Relaxed point defects in SeS4Cd5 (I4/m)

Each is one defect in a periodic cell, named by the atoms that it adds and removes. Nearby atoms may have rearranged, and its site needn't be the most stable one. Unless it was free, the lattice is the bulk crystal's, which may come from another functional.

Cl in place of one S atom (Cd50ClS39Se10, charge +1), relaxed in r2SCAN:
100
Lattice="-8.6951 -8.6951 -5.506 -13.0426 4.3475 -2.753 8.6951 0 -11.0119" pbc="T T T"
S -3.525 -6.996 -16.523
S -6.988 -5.222 -16.533
Cd -13.049 -4.35 -16.52
S -10.445 -3.446 -16.54
Cd -7.804 -2.67 -16.525
Cd -3.467 -7.025 -13.755
S -9.584 -6.076 -13.793
S -0.852 -6.065 -13.798
Cd -7.019 -5.246 -13.809
Se -4.34 -4.356 -13.788
Se -13.043 -4.331 -13.765
Cd -10.366 -3.461 -13.753
Cd -1.679 -3.455 -13.768
S 0.881 -2.657 -13.802
S -7.821 -2.602 -13.782
Cd -5.241 -1.68 -13.765
S -2.62 -0.89 -13.772
Cd -8.684 0.001 -13.765
Cd 0.006 -0.034 -13.761
S -6.075 0.886 -13.774
Cd -3.45 1.672 -13.769
S -11.316 -0.878 -13.696
Cd 1.672 -5.255 -13.611
S -6.959 -5.212 -11.079
Cd -6.021 -7.796 -11.031
S -3.475 -6.953 -11.017
Cd -9.6 -6.024 -11.023
Cd -0.911 -6.029 -10.994
S -15.66 -5.204 -11.005
Cd -13.047 -4.339 -11.01
Cd -4.334 -4.34 -11.018
S -10.419 -3.485 -10.997
S -1.727 -3.484 -11.006
Cd -16.49 -2.661 -11.008
Cd -7.8 -2.661 -11.028
Cd 0.898 -2.67 -10.988
S 3.467 -1.761 -11.015
S -13.924 -1.718 -10.982
S -5.221 -1.741 -11.012
Cd -11.367 -0.895 -10.964
Cd -2.677 -0.899 -11.014
Cd 6.02 -0.905 -11.014
Se -8.679 -0.004 -10.991
Se -0.006 -0.03 -11.017
Cd -6.024 0.899 -11.008
Cd 2.634 0.88 -11.021
S -3.48 1.726 -11.024
Cd -0.908 2.666 -11.011
S -6.967 3.48 -11.019
Cd -7.023 -5.241 -8.412
Cd -12.156 -7.028 -8.267
Cd -15.701 -5.251 -8.267
Cd -19.021 -3.571 -8.254
Cd -10.366 -3.45 -8.252
Cd -1.667 -3.446 -8.267
S -16.551 -2.593 -8.253
Cd -13.921 -1.678 -8.252
Cd -5.243 -1.676 -8.257
Cd 3.451 -1.67 -8.267
S -2.62 -0.888 -8.25
Cd -8.685 0.004 -8.256
Cd 0 -0.008 -8.255
S 2.604 0.876 -8.276
Cd -3.45 1.674 -8.265
S -9.565 2.646 -8.257
Cd -7.009 3.455 -8.258
S -6.083 -7.779 -8.229
S -9.547 -6.062 -8.216
Se -13.045 -4.354 -8.249
Se -4.378 -4.361 -8.233
S -7.797 -2.652 -8.226
S 0.888 -2.614 -8.233
S -11.292 -0.882 -8.242
S -6.065 0.881 -8.246
Cd -12.105 1.693 -8.247
Se -8.672 -8.65 -5.506
Cd -9.733 -6.061 -5.501
Cl -6.966 -5.22 -5.505
Cd -13.062 -4.34 -5.511
Cd -4.192 -4.296 -5.509
S -10.378 -3.484 -5.512
S -1.669 -3.444 -5.498
Cd -7.835 -2.558 -5.508
S -5.237 -1.769 -5.504
S -13.916 -1.718 -5.517
Cd -11.372 -0.892 -5.495
Cd -2.667 -0.883 -5.504
Se 0.005 0.036 -5.5
Se -8.713 0.054 -5.506
Cd -14.71 0.906 -5.495
Cd -6.026 0.902 -5.502
S -12.159 1.748 -5.497
S -3.474 1.726 -5.499
Cd -9.6 2.708 -5.515
Se -4.382 -4.36 -2.786
Cd -5.244 -1.682 -2.751
S -2.619 -0.88 -2.753
Cd -0.004 0.003 -2.752
S -6.084 0.857 -2.761
S -9.553 2.574 -2.745
